Relaxed point defects in ScVO4 (I41/a)

Each is one defect in a periodic cell, named by the atoms that it adds and removes. Nearby atoms may have rearranged, and its site needn't be the most stable one. Unless it was free, the lattice is the bulk crystal's, which may come from another functional.

One Sc vacancy (O64Sc15V16, charge -3), relaxed in r2SCAN:
95
Lattice="-9.7023 0 0 0 -9.7023 0 -4.8512 -4.8512 10.6206" pbc="T T T"
O -1.313 -6.757 0.272
O -8.391 -0.519 0.272
O -5.993 -6.863 0.477
O -8.618 -5.292 0.467
O -3.72 -5.278 0.463
O -5.986 -1.997 0.464
O -1.088 -1.985 0.47
O -3.712 -0.414 0.476
Sc -4.85 -8.49 1.316
V -7.302 -6.071 1.325
V -2.42 -6.086 1.323
Sc -9.702 -3.638 1.334
Sc -4.852 -3.639 1.325
V -7.284 -1.186 1.324
V -2.404 -1.206 1.327
O -6.504 -9.574 2.181
O -3.198 -7.403 2.179
O -6.494 -4.771 2.185
O -1.628 -4.777 2.171
O -8.076 -2.497 2.171
O -3.213 -2.505 2.186
O -1.734 -9.801 2.376
O -7.971 -7.176 2.377
O -4.129 -9.627 3.142
O -5.573 -7.349 3.142
O -8.93 -4.759 3.142
O -4.054 -4.812 3.098
O -10.476 -2.514 3.142
O -5.651 -2.462 3.097
O -8.854 -9.742 3.172
O -10.551 -7.234 3.171
Sc -7.292 -3.644 3.946
Sc -2.413 -3.631 3.945
V -9.697 -10.922 4.016
V -4.857 -10.914 4.001
Sc -7.306 -8.491 3.95
Sc -2.396 -8.484 3.95
V -9.708 -6.054 4.016
V -4.846 -6.063 4.002
O -3.549 -11.69 4.839
O -6.157 -5.288 4.839
O -8.425 -11.752 4.895
O -10.932 -10.083 4.936
O -6.139 -10.13 4.876
O -8.473 -6.894 4.935
O -3.562 -6.847 4.876
O -10.981 -5.224 4.894
O -3.62 -4.419 5.724
O -6.086 -2.857 5.725
O -8.413 -9.301 5.787
O -3.586 -9.279 5.754
O -10.992 -7.675 5.785
O -6.116 -7.698 5.753
O -8.442 -4.45 5.762
O -10.966 -2.826 5.762
Sc -12.106 -10.903 6.641
Sc -7.264 -10.936 6.63
V -9.703 -8.49 6.618
V -4.851 -8.488 6.634
Sc -7.3 -6.077 6.641
Sc -12.141 -6.042 6.629
V -9.703 -3.637 6.635
V -4.852 -3.637 6.651
O -8.891 -12.077 7.507
O -4.04 -12.051 7.483
O -5.641 -9.752 7.516
O -10.484 -9.724 7.545
O -8.924 -7.256 7.545
O -4.063 -7.224 7.515
O -10.517 -4.9 7.507
O -5.668 -4.926 7.483
O -6.448 -12.11 8.335
O -12.962 -4.868 8.334
O -11.291 -12.063 8.375
O -12.913 -9.779 8.394
O -8.054 -9.793 8.43
O -11.355 -7.187 8.431
O -6.496 -7.2 8.395
O -8.119 -4.915 8.375
V -12.12 -13.337 9.253
V -7.289 -13.345 9.253
Sc -9.699 -10.927 9.324
Sc -4.852 -10.944 9.319
V -12.131 -8.496 9.269
V -7.28 -8.484 9.269
Sc -9.712 -6.049 9.322
Sc -4.858 -6.033 9.318
O -6.107 -14.188 10.097
O -10.825 -14.113 10.129
O -8.582 -12.566 10.128
O -13.301 -12.493 10.095
O -5.993 -9.211 10.129
O -13.418 -7.767 10.128
O -10.878 -9.287 10.174
O -8.531 -7.691 10.173

One Sc vacancy (O64Sc15V16, charge -2, atomic moments summing to 0.9 μB), relaxed in r2SCAN:
95
Lattice="-9.7023 0 0 0 -9.7023 0 -4.8512 -4.8512 10.6206" pbc="T T T"
O -1.309 -6.743 0.267
O -8.396 -0.534 0.266
O -5.993 -6.859 0.469
O -8.617 -5.292 0.461
O -3.723 -5.276 0.46
O -5.983 -2 0.462
O -1.09 -1.985 0.464
O -3.713 -0.418 0.468
Sc -4.851 -8.489 1.31
V -7.295 -6.069 1.325
V -2.425 -6.074 1.325
Sc -9.703 -3.638 1.349
Sc -4.851 -3.639 1.326
V -7.279 -1.2 1.326
V -2.411 -1.206 1.326
O -6.518 -9.575 2.179
O -3.186 -7.402 2.178
O -6.498 -4.768 2.183
O -1.635 -4.777 2.18
O -8.07 -2.497 2.18
O -3.209 -2.507 2.184
O -1.747 -9.791 2.374
O -7.959 -7.186 2.374
O -4.134 -9.631 3.124
O -5.569 -7.347 3.126
O -8.928 -4.766 3.133
O -4.059 -4.816 3.095
O -10.478 -2.508 3.135
O -5.646 -2.459 3.095
O -8.862 -9.74 3.17
O -10.542 -7.237 3.169
V -9.694 -10.922 4.022
V -4.855 -10.916 4.003
Sc -7.311 -8.495 3.968
Sc -2.391 -8.481 3.967
V -9.711 -6.055 4.021
V -4.848 -6.063 4.005
Sc -7.291 -3.645 3.956
Sc -2.415 -3.629 3.956
O -3.542 -11.686 4.836
O -6.162 -5.291 4.835
O -8.419 -11.75 4.894
O -10.928 -10.079 4.938
O -6.136 -10.128 4.876
O -8.475 -6.898 4.936
O -3.565 -6.849 4.876
O -10.984 -5.226 4.893
O -6.114 -7.698 5.75
O -3.624 -4.418 5.722
O -6.079 -2.857 5.722
O -8.409 -9.304 5.787
O -3.587 -9.278 5.75
O -10.994 -7.671 5.785
O -8.444 -4.45 5.758
O -10.961 -2.827 5.758
Sc -12.103 -10.901 6.637
Sc -7.261 -10.938 6.631
V -9.703 -8.49 6.613
V -4.851 -8.488 6.633
Sc -7.302 -6.078 6.637
Sc -12.143 -6.04 6.631
V -9.702 -3.637 6.636
V -4.851 -3.637 6.655
O -8.891 -12.078 7.511
O -4.035 -12.048 7.484
O -5.64 -9.75 7.52
O -10.483 -9.717 7.548
O -8.927 -7.261 7.547
O -4.064 -7.226 7.52
O -10.519 -4.896 7.512
O -5.672 -4.927 7.485
O -6.446 -12.112 8.335
O -12.965 -4.866 8.333
O -11.293 -12.057 8.374
O -12.913 -9.771 8.395
O -8.047 -9.796 8.436
O -11.362 -7.182 8.437
O -6.498 -7.206 8.395
O -8.117 -4.919 8.373
V -12.119 -13.334 9.245
V -7.29 -13.348 9.247
Sc -4.844 -10.951 9.299
Sc -9.698 -10.928 9.311
V -12.127 -8.496 9.271
V -7.282 -8.485 9.271
Sc -9.713 -6.047 9.31
Sc -4.868 -6.027 9.299
O -6.109 -14.179 10.106
O -10.833 -14.112 10.136
O -8.577 -12.569 10.135
O -13.301 -12.504 10.103
O -10.879 -9.286 10.175
O -5.993 -9.215 10.151
O -13.416 -7.764 10.151
O -8.531 -7.693 10.174

One V vacancy (O64Sc16V15, charge -5), relaxed in r2SCAN:
95
Lattice="-9.7023 0 0 0 -9.7023 0 -4.8512 -4.8512 10.6206" pbc="T T T"
O -6.111 -6.874 0.423
O -1.272 -6.868 0.401
O -8.426 -0.41 0.402
O -3.587 -0.407 0.424
O -8.648 -5.294 0.521
O -3.824 -5.302 0.473
O -5.876 -1.977 0.473
O -1.051 -1.986 0.522
Sc -9.701 -8.49 1.278
Sc -4.847 -8.492 1.327
V -2.468 -5.971 1.293
Sc -9.7 -3.642 1.321
V -7.231 -1.308 1.294
V -7.368 -6.111 1.358
Sc -4.85 -3.639 1.374
V -2.33 -1.171 1.36
O -1.651 -4.691 2.129
O -8.048 -2.588 2.128
O -6.467 -9.752 2.227
O -1.662 -9.517 2.179
O -8.039 -7.464 2.179
O -3.231 -7.229 2.228
O -6.472 -4.915 2.25
O -3.23 -2.365 2.251
O -8.954 -9.723 3.008
O -10.449 -7.258 3.01
O -4.052 -9.571 3.075
O -5.647 -7.41 3.074
O -4.025 -4.71 3.074
O -5.676 -2.568 3.074
O -8.936 -4.981 3.216
O -10.468 -2.296 3.215
V -4.857 -10.92 3.847
V -4.846 -6.06 3.847
Sc -7.321 -8.654 4.029
Sc -2.381 -8.327 4.029
Sc -7.362 -3.82 4.028
Sc -2.339 -3.456 4.027
V -9.652 -10.71 4.247
V -9.753 -6.27 4.247
O -3.654 -11.619 4.845
O -6.099 -10.239 4.788
O -3.602 -6.74 4.787
O -6.048 -5.361 4.845
O -11.087 -9.965 4.873
O -8.317 -7.016 4.872
O -10.821 -4.893 4.919
O -8.582 -2.383 4.919
O -8.501 -9.719 5.439
O -10.903 -7.262 5.439
O -11.092 -12.35 5.833
O -3.656 -9.158 5.802
O -6.048 -7.822 5.802
O -8.311 -4.629 5.833
O -3.539 -4.339 5.76
O -6.163 -2.938 5.759
V -9.701 -3.638 6.412
Sc -7.416 -11.018 6.552
Sc -11.986 -5.962 6.55
V -4.851 -3.638 6.636
Sc -12.23 -10.776 6.721
Sc -7.175 -6.206 6.721
V -4.851 -8.49 6.859
O -5.843 -9.88 7.437
O -3.859 -7.099 7.436
O -9.033 -12.144 7.468
O -4.151 -12.029 7.513
O -5.551 -4.95 7.513
O -10.37 -4.835 7.468
O -10.932 -9.692 7.835
O -8.472 -7.29 7.834
O -6.572 -12.143 8.428
O -8.227 -9.875 8.401
O -13.299 -9.607 8.351
O -6.104 -7.37 8.353
O -11.175 -7.105 8.402
O -12.83 -4.835 8.43
O -11.449 -12.092 8.484
O -7.952 -4.886 8.485
V -11.921 -8.54 9.026
V -7.481 -8.439 9.024
Sc -9.864 -10.871 9.244
Sc -5.033 -10.83 9.24
Sc -9.538 -6.108 9.243
Sc -4.668 -6.148 9.243
V -12.129 -13.335 9.425
V -7.27 -13.346 9.425
O -6.19 -9.256 10.057
O -13.212 -7.725 10.056
O -5.92 -14.166 10.2
O -10.78 -14.139 10.198
O -13.48 -12.517 10.199
O -8.619 -12.544 10.198
O -10.934 -9.238 10.264
O -8.467 -7.742 10.264

One V vacancy (O64Sc16V15, charge -4, atomic moments summing to 0.8 μB), loosely relaxed in r2SCAN:
95
Lattice="-9.7023 0 0 0 -9.7023 0 -4.8512 -4.8512 10.6206" pbc="T T T"
O -6.092 -6.858 0.436
O -1.249 -6.862 0.405
O -8.45 -0.427 0.411
O -3.604 -0.402 0.437
O -8.653 -5.277 0.528
O -3.82 -5.294 0.46
O -5.923 -1.991 0.466
O -1.069 -1.975 0.518
Sc -9.696 -8.491 1.28
Sc -4.851 -8.49 1.335
V -2.473 -5.986 1.287
V -7.245 -1.288 1.319
V -7.363 -6.1 1.352
Sc -9.726 -3.626 1.368
Sc -4.849 -3.636 1.375
V -2.344 -1.167 1.364
O -1.667 -4.7 2.126
O -8.052 -2.583 2.141
O -6.462 -9.732 2.229
O -1.652 -9.523 2.181
O -8.047 -7.443 2.184
O -3.229 -7.239 2.213
O -6.486 -4.882 2.233
O -3.229 -2.385 2.247
O -8.943 -9.729 2.991
O -10.447 -7.259 2.994
O -4.051 -9.583 3.078
O -5.652 -7.394 3.071
O -4.036 -4.718 3.071
O -5.674 -2.551 3.076
O -8.949 -4.957 3.21
O -10.453 -2.33 3.202
V -4.857 -10.912 3.859
V -4.856 -6.059 3.86
Sc -7.346 -8.636 4.032
Sc -2.358 -8.327 4.048
Sc -7.343 -3.789 4.015
Sc -2.353 -3.503 3.993
V -9.635 -10.733 4.218
V -9.751 -6.242 4.198
O -3.636 -11.639 4.836
O -6.093 -10.218 4.808
O -3.623 -6.765 4.807
O -6.069 -5.346 4.832
O -11.076 -10.014 4.869
O -8.343 -6.993 4.887
O -10.882 -4.987 4.879
O -8.544 -2.335 4.905
O -8.491 -9.688 5.435
O -10.927 -7.34 5.449
O -3.648 -9.187 5.8
O -6.073 -7.797 5.785
O -8.339 -4.601 5.82
O -3.548 -4.356 5.756
O -6.156 -2.926 5.755
O -11.063 -2.711 5.802
Sc -7.402 -10.974 6.539
Sc -11.983 -6.029 6.532
V -9.691 -3.642 6.457
Sc -12.237 -10.87 6.614
V -4.85 -3.645 6.628
Sc -7.226 -6.195 6.738
V -4.861 -8.465 6.796
O -9.006 -12.134 7.481
O -4.137 -12.03 7.503
O -5.739 -9.837 7.481
O -3.87 -7.158 7.485
O -5.565 -4.943 7.516
O -10.38 -4.847 7.474
O -10.887 -9.733 7.753
O -8.515 -7.266 7.849
O -6.549 -12.11 8.446
O -8.226 -9.85 8.372
O -13.052 -9.728 8.408
O -6.161 -7.321 8.369
O -11.198 -7.116 8.412
O -12.842 -4.843 8.431
O -11.417 -12.082 8.469
O -7.965 -4.866 8.48
V -7.478 -8.419 9.049
V -12.01 -8.458 9.143
Sc -4.734 -6.088 9.243
Sc -9.803 -10.92 9.279
Sc -4.982 -10.846 9.286
Sc -9.549 -6.115 9.252
V -12.122 -13.332 9.402
V -7.261 -13.329 9.413
O -6.179 -9.247 10.042
O -13.28 -7.724 10.096
O -5.918 -14.152 10.19
O -10.791 -14.125 10.197
O -13.459 -12.512 10.197
O -8.606 -12.53 10.202
O -10.923 -9.238 10.227
O -8.469 -7.732 10.282

One interstitial Sc atom (O64Sc17V16, charge +3), loosely relaxed in r2SCAN:
97
Lattice="-9.7023 0 0 0 -9.7023 0 -4.8512 -4.8512 10.6206" pbc="T T T"
O -6.025 -6.915 0.418
O -1.219 -6.844 0.44
O -8.526 -0.361 0.416
O -3.635 -0.435 0.441
O -8.679 -5.225 0.455
O -5.882 -2.052 0.455
O -3.612 -5.322 0.642
O -1.245 -1.952 0.649
Sc -2.429 -3.635 0.76
V -7.378 -6.136 1.207
V -7.182 -1.147 1.211
Sc -9.679 -8.488 1.308
Sc -4.877 -8.495 1.308
V -2.355 -6.256 1.537
Sc -5.187 -3.775 1.476
Sc -9.373 -3.506 1.475
V -2.503 -1.02 1.543
O -6.447 -9.665 2.201
O -8.107 -7.319 2.202
O -6.651 -4.918 2.22
O -1.553 -4.743 2.172
O -3.306 -2.534 2.179
O -7.911 -2.363 2.225
O -1.591 -9.477 2.277
O -3.265 -7.498 2.279
O -3.935 -9.84 3.015
O -10.617 -7.136 3.016
O -8.925 -9.612 3.092
O -5.63 -7.374 3.094
O -4.065 -4.886 3.14
O -10.496 -2.391 3.145
O -8.93 -4.676 3.18
O -5.631 -2.603 3.178
V -4.859 -10.98 3.983
V -9.691 -10.849 4.035
Sc -7.279 -8.49 3.962
V -4.865 -6.133 4.033
V -9.699 -6.001 3.988
Sc -2.426 -8.489 4.065
Sc -7.279 -3.64 4.09
Sc -2.428 -3.639 4.093
O -6.11 -10.134 4.796
O -8.445 -6.848 4.799
O -8.451 -11.734 4.878
O -3.605 -11.739 4.909
O -11.001 -10.109 4.908
O -3.554 -6.868 4.908
O -6.108 -5.251 4.873
O -10.953 -5.237 4.911
O -8.49 -9.334 5.656
O -6.065 -7.649 5.657
O -3.635 -9.291 5.755
O -10.92 -7.683 5.75
O -8.43 -4.445 5.764
O -3.553 -4.428 5.795
O -11.006 -2.844 5.795
O -6.124 -2.834 5.763
Sc -7.319 -10.979 6.578
V -9.718 -8.574 6.609
V -4.838 -8.402 6.615
Sc -7.233 -6.001 6.578
V -9.733 -3.685 6.628
V -4.822 -3.587 6.633
Sc -12.159 -10.92 6.655
Sc -12.1 -6.057 6.654
O -8.943 -12.172 7.539
O -4.098 -12.001 7.54
O -10.565 -9.786 7.526
O -5.807 -9.609 7.459
O -8.746 -7.372 7.456
O -3.987 -7.189 7.529
O -10.458 -4.971 7.538
O -5.613 -4.809 7.536
O -8.183 -9.903 8.218
O -6.369 -7.08 8.215
O -11.356 -12.123 8.44
O -6.52 -12.03 8.423
O -12.997 -9.705 8.411
O -11.26 -7.268 8.411
O -8.034 -4.951 8.425
O -12.903 -4.847 8.44
V -7.28 -8.489 8.696
Sc -4.893 -10.88 9.248
Sc -9.664 -6.094 9.247
V -7.278 -13.342 9.274
Sc -9.728 -10.992 9.266
V -12.129 -8.487 9.286
Sc -4.827 -5.985 9.261
V -12.128 -13.338 9.379
O -6.128 -9.151 9.878
O -8.43 -7.824 9.875
O -10.872 -14.232 10.223
O -5.991 -14.103 10.171
O -8.559 -12.578 10.175
O -13.378 -12.441 10.231
O -10.928 -9.35 10.216
O -13.331 -7.627 10.218

One interstitial Sc atom (O64Sc17V16, charge +2, atomic moments summing to 0.9 μB), loosely relaxed in r2SCAN:
97
Lattice="-9.7023 0 0 0 -9.7023 0 -4.8512 -4.8512 10.6206" pbc="T T T"
O -6.016 -6.921 0.433
O -8.538 -0.357 0.432
O -1.219 -6.84 0.462
O -8.634 -5.231 0.458
O -5.926 -2.046 0.46
O -3.635 -0.437 0.462
O -3.623 -5.334 0.638
Sc -2.428 -3.637 0.606
O -1.231 -1.941 0.639
V -7.346 -6.127 1.232
V -7.214 -1.156 1.236
Sc -9.684 -8.477 1.31
Sc -4.872 -8.506 1.311
Sc -5.145 -3.746 1.433
Sc -9.417 -3.535 1.429
V -2.363 -6.231 1.543
V -2.49 -1.044 1.543
O -6.455 -9.67 2.212
O -8.101 -7.314 2.211
O -6.608 -4.902 2.225
O -1.575 -4.713 2.156
O -3.281 -2.561 2.157
O -7.954 -2.382 2.228
O -1.59 -9.487 2.284
O -3.265 -7.489 2.284
O -3.942 -9.84 3.026
O -10.615 -7.134 3.027
O -8.924 -9.608 3.106
O -5.631 -7.376 3.108
O -4.055 -4.886 3.138
O -10.504 -2.388 3.14
O -8.926 -4.692 3.158
O -5.632 -2.588 3.158
V -4.87 -10.974 3.989
V -9.696 -10.854 4.035
Sc -7.279 -8.49 3.973
V -4.859 -6.127 4.032
V -9.687 -6.005 3.994
Sc -2.427 -8.49 4.058
Sc -7.278 -3.641 4.072
Sc -2.427 -3.637 4.057
O -6.118 -10.126 4.806
O -8.439 -6.856 4.807
O -8.456 -11.736 4.878
O -3.609 -11.744 4.898
O -11.002 -10.106 4.909
O -3.552 -6.869 4.907
O -10.946 -5.229 4.903
O -6.1 -5.25 4.876
O -8.49 -9.338 5.679
O -6.066 -7.644 5.68
O -8.423 -4.458 5.748
O -6.131 -2.822 5.748
O -3.638 -9.294 5.755
O -10.918 -7.679 5.751
O -3.548 -4.427 5.784
O -11.009 -2.844 5.784
Sc -7.341 -10.983 6.614
V -9.721 -8.571 6.62
V -4.834 -8.404 6.625
Sc -7.213 -5.997 6.614
V -9.737 -3.704 6.607
V -4.817 -3.57 6.611
Sc -12.157 -10.927 6.653
Sc -12.1 -6.05 6.654
O -8.952 -12.202 7.53
O -4.1 -11.99 7.523
O -10.566 -9.796 7.518
O -5.828 -9.598 7.458
O -8.728 -7.383 7.457
O -3.988 -7.177 7.519
O -10.455 -4.982 7.524
O -5.604 -4.778 7.53
O -8.194 -9.967 8.284
O -6.359 -7.015 8.282
O -11.364 -12.121 8.442
O -6.516 -12.035 8.424
O -13.001 -9.689 8.399
O -11.257 -7.283 8.401
O -12.895 -4.85 8.441
O -8.038 -4.947 8.425
V -7.278 -8.49 8.632
V -7.279 -13.342 9.272
Sc -9.723 -10.991 9.263
Sc -4.913 -10.841 9.267
V -12.128 -8.488 9.29
Sc -9.644 -6.135 9.269
Sc -4.834 -5.987 9.261
V -12.129 -13.339 9.387
O -6.007 -9.175 9.906
O -8.548 -7.802 9.904
O -10.87 -14.224 10.228
O -5.995 -14.095 10.176
O -8.56 -12.587 10.175
O -13.385 -12.453 10.232
O -10.934 -9.362 10.215
O -13.324 -7.616 10.215

One interstitial V atom (O64Sc16V17, charge +5), relaxed in r2SCAN:
97
Lattice="-9.7023 0 0 0 -9.7023 0 -4.8512 -4.8512 10.6206" pbc="T T T"
O -1.245 -6.823 0.44
V -2.414 -3.654 0.449
O -5.897 -2.061 0.448
O -3.613 -0.479 0.436
O -6.04 -6.931 0.453
O -8.653 -5.243 0.45
O -8.52 -0.372 0.451
O -3.557 -5.18 0.617
O -1.288 -2.124 0.614
Sc -9.672 -8.492 1.331
Sc -4.889 -8.515 1.328
V -7.365 -6.115 1.259
V -7.186 -1.184 1.251
Sc -5.124 -3.771 1.451
Sc -9.418 -3.53 1.458
V -2.513 -1.086 1.54
V -2.342 -6.219 1.55
O -1.565 -4.582 1.981
O -3.283 -2.713 1.979
O -6.444 -9.696 2.232
O -3.259 -7.485 2.249
O -8.115 -7.305 2.236
O -1.595 -9.529 2.256
O -6.61 -4.91 2.253
O -7.937 -2.383 2.256
O -3.896 -9.941 2.976
O -10.665 -7.06 2.982
O -8.939 -9.585 3.149
O -5.613 -7.417 3.148
O -3.986 -4.953 3.115
O -10.554 -2.352 3.119
O -8.953 -4.703 3.168
O -5.592 -2.601 3.167
V -4.878 -10.985 4.012
V -9.71 -10.859 4.039
Sc -7.274 -8.502 4.003
Sc -2.428 -8.504 4.037
V -4.836 -6.145 4.036
V -9.672 -6.02 4.012
Sc -2.424 -3.647 4.024
Sc -7.271 -3.65 4.064
O -6.12 -10.136 4.845
O -8.432 -6.87 4.848
O -3.594 -11.769 4.88
O -8.479 -11.744 4.887
O -10.989 -10.089 4.938
O -3.554 -6.91 4.931
O -6.068 -5.259 4.883
O -10.949 -5.23 4.884
O -3.666 -9.323 5.721
O -10.892 -7.679 5.715
O -8.409 -4.454 5.747
O -6.137 -2.846 5.749
O -8.476 -9.358 5.777
O -6.071 -7.647 5.778
O -3.546 -4.439 5.775
O -11.009 -2.86 5.777
Sc -7.353 -11.064 6.618
Sc -12.178 -10.971 6.628
V -9.781 -8.614 6.623
V -4.779 -8.399 6.639
Sc -12.08 -6.031 6.628
Sc -7.192 -5.935 6.61
V -9.732 -3.698 6.598
V -4.819 -3.603 6.604
O -8.967 -12.192 7.542
O -4.125 -12.003 7.516
O -10.581 -9.834 7.516
O -5.945 -9.546 7.522
O -8.616 -7.456 7.509
O -3.972 -7.17 7.518
O -10.428 -4.997 7.515
O -5.586 -4.817 7.544
O -11.403 -12.136 8.438
O -6.52 -12.06 8.443
O -8.222 -9.957 8.449
O -13.068 -9.668 8.36
V -7.295 -8.494 8.364
O -11.191 -7.332 8.357
O -6.33 -7.058 8.449
O -8.031 -4.953 8.442
O -12.856 -4.863 8.435
V -7.277 -13.356 9.314
Sc -9.782 -11.062 9.296
Sc -4.861 -10.938 9.271
V -12.128 -8.502 9.264
Sc -9.7 -6.064 9.27
Sc -4.77 -5.946 9.293
V -12.132 -13.351 9.401
O -6.144 -9.197 9.966
O -8.398 -7.816 9.956
O -10.842 -14.221 10.225
O -6.003 -14.138 10.218
O -8.558 -12.577 10.211
O -13.425 -12.489 10.225
O -10.943 -9.376 10.193
O -13.307 -7.629 10.2

One interstitial V atom (O64Sc16V17, charge +4, atomic moments summing to 0.9 μB), relaxed in r2SCAN:
97
Lattice="-9.7023 0 0 0 -9.7023 0 -4.8512 -4.8512 10.6206" pbc="T T T"
O -6.02 -6.908 0.432
O -1.223 -6.839 0.44
O -3.632 -0.463 0.438
O -8.534 -0.396 0.432
O -8.623 -5.256 0.452
O -5.929 -2.046 0.451
O -3.53 -5.188 0.643
V -2.427 -3.654 0.568
O -1.317 -2.112 0.638
Sc -9.657 -8.511 1.298
Sc -4.895 -8.498 1.299
V -7.342 -6.123 1.26
V -7.21 -1.179 1.262
Sc -5.139 -3.755 1.443
Sc -9.417 -3.545 1.441
V -2.309 -6.248 1.563
V -2.535 -1.053 1.552
O -1.564 -4.598 2.03
O -3.284 -2.699 2.026
O -6.448 -9.679 2.216
O -1.6 -9.506 2.241
O -3.254 -7.495 2.241
O -8.107 -7.326 2.214
O -6.606 -4.905 2.254
O -7.945 -2.399 2.254
O -3.894 -9.943 2.979
O -10.664 -7.055 2.981
O -8.939 -9.605 3.112
O -5.615 -7.401 3.113
O -4.014 -4.937 3.126
O -10.538 -2.361 3.126
O -8.948 -4.712 3.164
O -5.603 -2.589 3.164
V -4.871 -10.99 4.018
V -9.699 -10.862 4.04
Sc -7.278 -8.502 3.982
V -4.853 -6.141 4.036
V -9.681 -6.012 4.019
Sc -2.427 -8.503 4.065
Sc -7.274 -3.651 4.08
Sc -2.424 -3.649 4.051
O -6.111 -10.126 4.833
O -8.445 -6.882 4.835
O -3.589 -11.77 4.883
O -8.462 -11.744 4.885
O -11.002 -10.102 4.908
O -3.551 -6.899 4.907
O -6.09 -5.264 4.884
O -10.96 -5.23 4.888
O -8.474 -9.35 5.713
O -3.654 -9.325 5.73
O -10.901 -7.678 5.729
O -6.081 -7.659 5.715
O -8.425 -4.477 5.743
O -6.126 -2.83 5.746
O -3.555 -4.444 5.777
O -10.996 -2.853 5.774
Sc -7.333 -11.001 6.62
Sc -12.15 -10.941 6.633
V -9.717 -8.572 6.621
V -4.835 -8.432 6.623
Sc -12.104 -6.065 6.634
Sc -7.219 -6.005 6.622
V -9.729 -3.703 6.604
V -4.822 -3.599 6.609
O -8.945 -12.197 7.531
O -4.1 -12.007 7.512
O -10.542 -9.803 7.509
O -5.839 -9.58 7.543
O -8.712 -7.428 7.541
O -4.009 -7.201 7.51
O -10.452 -4.993 7.511
O -5.607 -4.811 7.532
O -6.381 -7.043 8.349
O -11.376 -12.129 8.419
O -6.499 -12.062 8.438
O -8.169 -9.963 8.351
O -12.983 -9.713 8.396
O -11.269 -7.289 8.395
O -12.88 -4.875 8.42
O -8.051 -4.943 8.437
V -7.277 -8.502 8.698
Sc -9.759 -11.025 9.241
Sc -4.852 -10.912 9.243
Sc -9.701 -6.092 9.241
Sc -4.795 -5.982 9.243
V -7.277 -13.353 9.296
V -12.126 -8.502 9.293
V -12.127 -13.354 9.36
O -6.083 -9.184 10.025
O -8.468 -7.818 10.024
O -10.85 -14.209 10.203
O -6.009 -14.153 10.198
O -8.547 -12.556 10.195
O -13.406 -12.5 10.203
O -10.899 -9.351 10.204
O -13.351 -7.653 10.205

O in place of one Sc atom (O65Sc15V16, charge +1), loosely relaxed in r2SCAN:
96
Lattice="-9.7023 0 0 0 -9.7023 0 -4.8512 -4.8512 10.6206" pbc="T T T"
O -1.268 -6.632 0.403
O -8.426 -0.498 0.358
O -5.946 -6.9 0.485
O -3.752 -5.319 0.51
O -8.632 -5.233 0.485
O -6.095 -2.073 0.47
O -1.288 -1.867 0.521
O -3.737 -0.535 0.454
O -0.804 -8.702 0.754
Sc -4.87 -8.518 1.328
V -7.333 -6.137 1.283
Sc -4.993 -3.741 1.341
V -2.456 -5.978 1.433
Sc -9.74 -3.616 1.369
V -7.322 -1.208 1.387
V -2.592 -1.262 1.462
O -1.534 -9.201 1.737
O -3.129 -7.43 2.172
O -6.542 -4.876 2.222
O -3.34 -2.616 2.176
O -8.119 -2.522 2.22
O -6.319 -9.714 2.267
O -7.956 -7.255 2.337
O -1.671 -4.656 2.261
O -3.64 -9.819 2.971
O -8.808 -9.766 3.1
O -4.057 -4.901 3.101
O -5.656 -2.563 3.141
O -10.672 -2.218 3.055
O -5.485 -7.443 3.159
O -10.566 -7.089 3.237
O -8.977 -4.747 3.189
V -4.79 -10.944 3.859
Sc -7.253 -8.52 3.948
V -9.644 -10.886 4.033
V -4.866 -6.099 4.039
Sc -7.287 -3.691 3.98
Sc -2.447 -3.627 4.013
Sc -2.379 -8.349 4.079
V -9.678 -6.005 4.144
O -3.586 -11.687 4.83
O -5.958 -10.15 4.826
O -8.433 -11.808 4.906
O -10.88 -9.945 4.853
O -8.438 -6.963 4.937
O -3.531 -6.804 4.919
O -6.171 -5.334 4.867
O -10.944 -5.096 5.039
O -8.34 -9.368 5.73
O -6.076 -7.732 5.747
O -10.941 -2.73 5.738
O -3.537 -9.243 5.765
O -10.964 -7.596 5.822
O -8.458 -4.56 5.772
O -3.67 -4.393 5.775
O -6.111 -2.902 5.8
V -9.668 -8.533 6.539
V -9.786 -3.758 6.533
Sc -12.107 -10.867 6.641
Sc -7.213 -10.942 6.609
V -4.821 -8.492 6.657
Sc -7.255 -6.166 6.657
Sc -12.18 -6.029 6.677
V -4.863 -3.615 6.749
O -4.001 -12.005 7.516
O -10.432 -9.761 7.483
O -5.625 -9.746 7.53
O -8.908 -7.369 7.55
O -4.085 -7.184 7.536
O -10.5 -4.921 7.549
O -8.726 -12.337 7.57
O -5.71 -4.907 7.595
O -11.226 -12.079 8.369
O -6.368 -12.068 8.391
O -8.046 -9.9 8.44
O -12.892 -9.716 8.406
O -6.493 -7.25 8.434
O -12.964 -4.827 8.39
O -11.406 -7.215 8.474
O -8.081 -5.068 8.472
V -7.626 -13.166 8.884
V -12.081 -13.31 9.289
Sc -9.768 -10.87 9.338
Sc -4.79 -10.889 9.326
V -7.336 -8.534 9.255
Sc -9.772 -6.163 9.348
Sc -4.839 -6.058 9.282
V -12.194 -8.462 9.366
O -6.038 -14.022 10.148
O -8.547 -12.584 10.148
O -8.613 -7.799 10.147
O -10.821 -14.153 10.158
O -13.224 -12.42 10.16
O -10.923 -9.332 10.196
O -6.071 -9.233 10.215
O -13.548 -7.728 10.161
